Relaxed structures from a DFT study of MeOH adsorbed on β-Si3N4(0001) with 6.0 F and 6.0 NH per nm²

They can include metastable forms and reference structures, such as a clean host or a free molecule. Learned potentials proposed many of the starting structures, and made any amorphous part.

A slab (CF9H31N60OSi45), relaxed in r2SCAN+rVV10 with the first 60 atoms held:
147
Lattice="13.1581 0 0 -6.5791 11.3953 0 0 0 25" pbc="T T F"
H 10.907 0.976 5
H 6.859 1.361 5
H 1.971 1.461 5
H 4.328 4.775 5
H 0.28 5.159 5
H 8.55 5.26 5
H -2.251 8.573 5
H 6.859 8.957 5
H 1.971 9.058 5
H 4.546 1.866 5.36
H -0.657 2.727 5.36
H 9.268 3.005 5.359
H -2.033 5.664 5.36
H 5.922 6.525 5.36
H 2.689 6.803 5.359
H 4.546 9.463 5.36
H -0.657 10.323 5.36
H -3.89 10.602 5.359
N 8.772 0 6.197
Si 10.487 0.212 6.197
Si 7.731 1.379 6.197
Si 1.52 2.207 6.197
N -0.203 2.392 6.197
N 4.609 2.426 6.197
N 8.752 2.779 6.197
N 2.193 3.798 6.197
Si 3.908 4.011 6.197
Si 1.152 5.177 6.197
Si 8.099 6.006 6.197
N -1.97 6.225 6.197
N 6.376 6.191 6.197
N 2.173 6.577 6.197
N -4.386 7.597 6.197
Si -2.672 7.809 6.197
Si 7.731 8.975 6.197
Si 1.52 9.804 6.197
N -0.203 9.989 6.197
N 4.609 10.023 6.197
N -4.406 10.375 6.197
N 4.386 0 7.649
N 10.985 1.02 7.649
N 1.97 1.372 7.649
N 6.782 1.406 7.649
Si 5.059 1.591 7.649
Si -1.152 2.42 7.649
Si 9.251 3.586 7.649
N -2.193 3.799 7.649
N 4.406 4.818 7.649
N 0.203 5.205 7.649
N 8.549 5.171 7.649
Si -1.52 5.389 7.649
Si 5.427 6.218 7.649
Si 2.672 7.384 7.649
N 4.386 7.597 7.649
N -2.173 8.617 7.649
N 1.97 8.969 7.649
N 6.782 9.003 7.649
Si 5.059 9.188 7.649
Si -1.152 10.017 7.649
Si -3.908 11.183 7.649
N 8.771 -0.001 9.105
Si 10.487 0.2 9.092
Si 7.738 1.385 9.093
Si 1.509 2.209 9.094
N -0.219 2.387 9.102
N 4.622 2.416 9.103
N 8.754 2.795 9.103
N 2.194 3.797 9.107
Si 3.912 3.999 9.094
Si 1.162 5.183 9.092
Si 8.088 6.012 9.092
N -1.958 6.215 9.103
N 6.359 6.187 9.106
N 2.179 6.592 9.106
N -4.386 7.599 9.106
Si -2.669 7.8 9.093
Si 7.739 8.986 9.094
Si 1.508 9.807 9.093
N -0.218 9.982 9.101
N 4.621 10.011 9.106
N -4.405 10.394 9.101
N 10.948 1.027 10.535
N 1.982 1.392 10.544
N 6.794 1.379 10.54
N 4.377 4.817 10.544
N 0.216 5.171 10.536
N 8.571 5.2 10.536
N -2.199 8.618 10.539
N 1.983 8.994 10.542
N 6.8 8.986 10.546
N 4.387 -0.001 10.647
Si 5.076 1.586 10.57
Si -1.171 2.408 10.562
Si 9.243 3.607 10.566
Si -1.5 5.385 10.566
Si 5.416 6.201 10.574
Si 2.665 7.403 10.573
Si 5.081 9.187 10.574
Si -1.164 10.005 10.565
Si -3.91 11.196 10.569
N 10.962 3.801 10.659
N 4.388 7.597 10.675
N -0.157 2.37 11.937
N 8.697 2.748 11.941
N 6.439 6.156 11.948
N -1.966 6.286 11.943
N 2.112 6.54 11.947
N -0.152 9.976 11.946
N 4.61 10.097 11.947
Si 10.462 0.23 11.981
Si 7.731 1.36 11.983
Si 1.524 2.223 11.977
N 4.6 2.474 11.953
Si 3.891 4.008 11.987
Si 1.151 5.148 11.981
Si 8.127 6.02 11.982
Si -2.683 7.818 11.984
Si 7.745 8.958 11.986
Si 1.533 9.822 11.984
N -4.426 10.333 11.954
N 8.771 0.003 12.135
N 2.193 3.793 12.136
N -4.379 7.597 12.139
H 4.605 1.905 12.798
H -0.626 2.602 12.804
H 9.13 3.04 12.809
H -1.938 5.762 12.808
H 5.975 6.407 12.811
H 2.558 6.82 12.812
H 4.637 9.574 12.814
H -0.625 10.327 12.771
H -3.814 10.496 12.752
F 10.926 1.07 13.255
F 1.945 1.419 13.295
F 6.798 1.355 13.272
F 4.347 4.854 13.261
F 0.195 5.127 13.258
F 8.623 5.198 13.256
F -2.216 8.633 13.27
F 6.779 8.933 13.257
F 2.03 9.001 13.26
O 4.2 0.162 14.063
H 3.372 0.589 14.309
H -0.755 10.704 14.949
C -1.723 11.104 15.247
H -2.292 10.309 15.736
H 5.026 0.53 15.948

A slab (CF9H31N60OSi45), relaxed in r2SCAN+rVV10 with the first 60 atoms held:
147
Lattice="13.1581 0 0 -6.5791 11.3953 0 0 0 25" pbc="T T F"
H 10.907 0.976 5
H 6.859 1.361 5
H 1.971 1.461 5
H 4.328 4.775 5
H 0.28 5.159 5
H 8.55 5.26 5
H -2.251 8.573 5
H 6.859 8.957 5
H 1.971 9.058 5
H 4.546 1.866 5.36
H -0.657 2.727 5.36
H 9.268 3.005 5.359
H -2.033 5.664 5.36
H 5.922 6.525 5.36
H 2.689 6.803 5.359
H 4.546 9.463 5.36
H -0.657 10.323 5.36
H -3.89 10.602 5.359
N 8.772 0 6.197
Si 10.487 0.212 6.197
Si 7.731 1.379 6.197
Si 1.52 2.207 6.197
N -0.203 2.392 6.197
N 4.609 2.426 6.197
N 8.752 2.779 6.197
N 2.193 3.798 6.197
Si 3.908 4.011 6.197
Si 1.152 5.177 6.197
Si 8.099 6.006 6.197
N -1.97 6.225 6.197
N 6.376 6.191 6.197
N 2.173 6.577 6.197
N -4.386 7.597 6.197
Si -2.672 7.809 6.197
Si 7.731 8.975 6.197
Si 1.52 9.804 6.197
N -0.203 9.989 6.197
N 4.609 10.023 6.197
N -4.406 10.375 6.197
N 4.386 0 7.649
N 10.985 1.02 7.649
N 1.97 1.372 7.649
N 6.782 1.406 7.649
Si 5.059 1.591 7.649
Si -1.152 2.42 7.649
Si 9.251 3.586 7.649
N -2.193 3.799 7.649
N 4.406 4.818 7.649
N 0.203 5.205 7.649
N 8.549 5.171 7.649
Si -1.52 5.389 7.649
Si 5.427 6.218 7.649
Si 2.672 7.384 7.649
N 4.386 7.597 7.649
N -2.173 8.617 7.649
N 1.97 8.969 7.649
N 6.782 9.003 7.649
Si 5.059 9.188 7.649
Si -1.152 10.017 7.649
Si -3.908 11.183 7.649
Si 10.487 0.2 9.092
Si 7.738 1.386 9.093
Si 1.51 2.21 9.093
N -0.218 2.386 9.103
N 4.622 2.418 9.1
N 8.755 2.794 9.102
N 2.194 3.798 9.105
Si 3.911 3.999 9.094
Si 1.162 5.184 9.092
Si 8.088 6.012 9.092
N -1.958 6.214 9.103
N 6.359 6.187 9.106
N 2.178 6.593 9.106
N -4.385 7.599 9.107
Si -2.668 7.8 9.094
Si 7.739 8.985 9.094
Si 1.506 9.806 9.094
N -0.22 9.981 9.102
N 4.62 10.011 9.106
N -4.403 10.392 9.103
N 2.191 11.394 9.106
N 10.948 1.025 10.536
N 1.988 1.397 10.539
N 6.794 1.384 10.539
N 4.378 4.817 10.543
N 0.216 5.17 10.535
N 8.572 5.199 10.536
N -2.196 8.618 10.544
N 1.975 8.993 10.546
N 6.798 8.979 10.544
N 4.386 0.001 10.646
Si 5.076 1.587 10.564
Si -1.166 2.403 10.566
Si 9.245 3.605 10.566
Si -1.5 5.379 10.562
Si 5.415 6.203 10.573
Si 2.661 7.404 10.574
Si 5.08 9.187 10.574
Si -1.163 10.008 10.57
Si -3.912 11.2 10.569
N 10.965 3.795 10.66
N 4.385 7.598 10.675
N -0.15 2.36 11.941
N 4.594 2.477 11.945
N 8.697 2.751 11.943
N 6.437 6.156 11.947
N -1.974 6.277 11.938
N 2.109 6.54 11.947
N 4.607 10.096 11.947
Si 10.46 0.229 11.982
Si 7.73 1.364 11.984
Si 1.535 2.217 11.983
Si 3.885 4.013 11.984
Si 1.149 5.147 11.981
Si 8.124 6.02 11.981
Si -2.688 7.806 11.977
Si 7.741 8.963 11.986
Si 1.527 9.826 11.987
N -0.157 9.993 11.955
N -4.444 10.344 11.952
N 8.768 0.006 12.139
N 2.191 3.796 12.136
N -4.382 7.6 12.136
H 4.526 1.89 12.77
H -0.619 2.588 12.809
H 9.137 3.037 12.808
H -1.943 5.754 12.804
H 5.973 6.403 12.812
H 2.549 6.824 12.814
H 4.624 9.569 12.812
H -0.603 10.442 12.754
H -3.952 10.635 12.796
F 10.925 1.071 13.256
F 2.006 1.412 13.272
F 6.79 1.363 13.269
F 4.348 4.853 13.26
F 0.189 5.129 13.256
F 8.621 5.202 13.258
F -2.205 8.575 13.294
F 6.781 8.936 13.261
F 2.032 9.002 13.257
O -2.238 11.165 14.057
H -2.217 10.235 14.308
H 4.333 1.612 14.93
C 4.369 0.569 15.239
H 5.291 0.409 15.805
H 3.503 0.369 15.875

A slab (CF9H31N60OSi45), relaxed in r2SCAN+rVV10 with the first 60 atoms held:
147
Lattice="13.1581 0 0 -6.5791 11.3953 0 0 0 25" pbc="T T F"
H 10.907 0.976 5
H 6.859 1.361 5
H 1.971 1.461 5
H 4.328 4.775 5
H 0.28 5.159 5
H 8.55 5.26 5
H -2.251 8.573 5
H 6.859 8.957 5
H 1.971 9.058 5
H 4.546 1.866 5.36
H -0.657 2.727 5.36
H 9.268 3.005 5.359
H -2.033 5.664 5.36
H 5.922 6.525 5.36
H 2.689 6.803 5.359
H 4.546 9.463 5.36
H -0.657 10.323 5.36
H -3.89 10.602 5.359
N 8.772 0 6.197
Si 10.487 0.212 6.197
Si 7.731 1.379 6.197
Si 1.52 2.207 6.197
N -0.203 2.392 6.197
N 4.609 2.426 6.197
N 8.752 2.779 6.197
N 2.193 3.798 6.197
Si 3.908 4.011 6.197
Si 1.152 5.177 6.197
Si 8.099 6.006 6.197
N -1.97 6.225 6.197
N 6.376 6.191 6.197
N 2.173 6.577 6.197
N -4.386 7.597 6.197
Si -2.672 7.809 6.197
Si 7.731 8.975 6.197
Si 1.52 9.804 6.197
N -0.203 9.989 6.197
N 4.609 10.023 6.197
N -4.406 10.375 6.197
N 4.386 0 7.649
N 10.985 1.02 7.649
N 1.97 1.372 7.649
N 6.782 1.406 7.649
Si 5.059 1.591 7.649
Si -1.152 2.42 7.649
Si 9.251 3.586 7.649
N -2.193 3.799 7.649
N 4.406 4.818 7.649
N 0.203 5.205 7.649
N 8.549 5.171 7.649
Si -1.52 5.389 7.649
Si 5.427 6.218 7.649
Si 2.672 7.384 7.649
N 4.386 7.597 7.649
N -2.173 8.617 7.649
N 1.97 8.969 7.649
N 6.782 9.003 7.649
Si 5.059 9.188 7.649
Si -1.152 10.017 7.649
Si -3.908 11.183 7.649
N 8.773 0.002 9.107
Si 10.49 0.203 9.094
Si 7.739 1.388 9.094
Si 1.506 2.209 9.094
N -0.22 2.384 9.102
N 4.62 2.414 9.106
N 8.755 2.795 9.103
N 2.191 3.797 9.106
Si 3.908 3.998 9.092
Si 1.159 5.184 9.093
Si 8.089 6.009 9.093
N -1.956 6.216 9.1
N 6.361 6.184 9.103
N 2.176 6.593 9.103
N -4.385 7.597 9.105
Si -2.668 7.798 9.093
Si 7.741 8.982 9.092
Si 1.509 9.81 9.092
N -0.22 9.986 9.106
N 4.621 10.013 9.103
N -4.402 10.392 9.106
N 10.962 1.021 10.545
N 1.975 1.396 10.546
N 6.798 1.382 10.544
N 4.369 4.823 10.536
N 0.215 5.182 10.539
N 8.567 5.195 10.539
N -2.201 8.616 10.543
N 1.993 8.997 10.536
N 6.795 8.968 10.535
Si 5.08 1.59 10.574
Si -1.163 2.412 10.57
Si 9.246 3.603 10.569
N -2.193 3.8 10.646
Si -1.503 5.385 10.564
Si 5.413 6.201 10.566
Si 2.665 7.404 10.566
Si 5.079 9.177 10.562
Si -1.164 10.002 10.573
Si -3.918 11.202 10.574
N 4.385 0.001 10.675
N 4.386 7.593 10.659
N 4.607 2.499 11.947
N 6.429 6.157 11.941
N -1.985 6.276 11.945
N 2.118 6.549 11.943
N -0.142 9.954 11.947
N 4.605 10.074 11.938
N -4.47 10.339 11.947
Si 10.47 0.209 11.977
Si 7.741 1.365 11.986
Si 1.528 2.229 11.987
N -0.157 2.396 11.955
N 8.715 2.747 11.952
Si 3.881 4.028 11.982
Si 1.151 5.163 11.984
Si 8.115 6.015 11.983
Si -2.694 7.812 11.984
Si 7.728 8.945 11.981
Si 1.545 9.818 11.981
N 8.776 0.003 12.136
N 2.189 3.805 12.139
N 8.77 7.594 12.135
H 4.624 1.972 12.812
H -0.603 2.846 12.754
H 9.206 3.038 12.796
H -2.052 5.689 12.77
H 5.96 6.386 12.809
H 2.558 6.836 12.808
H 4.637 9.552 12.804
H -0.607 10.2 12.812
H -4.03 10.623 12.814
F 10.954 0.976 13.295
F 6.782 1.339 13.261
F 2.032 1.405 13.257
F 4.346 4.869 13.256
F 0.211 5.161 13.269
F 8.587 5.21 13.272
F -2.231 8.651 13.26
F 6.768 8.927 13.256
F 2.041 9 13.258
O 10.93 3.561 14.058
H 10.947 2.631 14.305
H -2.229 5.4 14.939
C -2.192 4.355 15.244
H -1.267 4.191 15.803
H 10.104 4.154 15.884
